Relaxed surfaces of BaMgGeNaN3 (C2/m)

Miller indices refer to the conventional cell with roughly a = 6.2 Å, b = 10.3 Å, c = 6.7 Å, beta = 97.0°. A slab's termination, or an adsorbate's site, needn't be the most stable one. Unless it was free, the lattice is the bulk crystal's, which may come from another functional.

A (110) slab (6 Ba, 6 Ge, 6 Mg, 18 N and 6 Na atoms), relaxed in r2SCAN:
42
Lattice="5.9783 0 0 -0.5797 6.7303 0 0 0 29.9338" pbc="T T F"
Ba 2.306 0.191 7.95
Na 5.015 2.883 8.139
N 0.464 4.795 8.13
N 5.371 0.668 8.847
Mg 1.89 3.73 9.008
Ge 5.153 5.546 9.232
N 3.654 4.504 9.485
N 1.867 2.113 10.253
Ge 0.254 1.183 10.494
N 0.025 6.052 10.886
Mg 3.611 3.152 11.131
Ba 2.673 6.529 11.285
Na 0.63 3.868 11.675
N 5.165 1.929 11.82
N 3.275 4.007 13.04
Na 1.831 2.069 13.336
Ba 5.124 6.212 13.405
Mg 4.866 2.772 13.764
N 1.828 6.65 13.958
Ge 2.161 4.776 14.323
N 0.586 3.795 14.533
N 4.833 1.393 15.4
Ge 3.258 0.411 15.611
N 3.011 5.268 15.975
Mg 0.553 2.415 16.169
Ba -0.285 5.706 16.529
Na 3.588 3.118 16.597
N 2.144 1.18 16.894
N 0.254 3.258 18.114
Na 4.789 1.319 18.258
Ba 2.166 5.389 18.649
Mg 1.808 2.035 18.802
N 4.814 5.866 19.048
Ge 5.165 4.004 19.439
N 3.552 3.074 19.681
N 1.765 0.683 20.448
Ge -0.314 6.371 20.702
Mg 3.529 1.457 20.926
N 0.047 4.519 21.087
N 4.955 0.392 21.803
Na 0.404 2.304 21.795
Ba 3.113 4.996 21.984
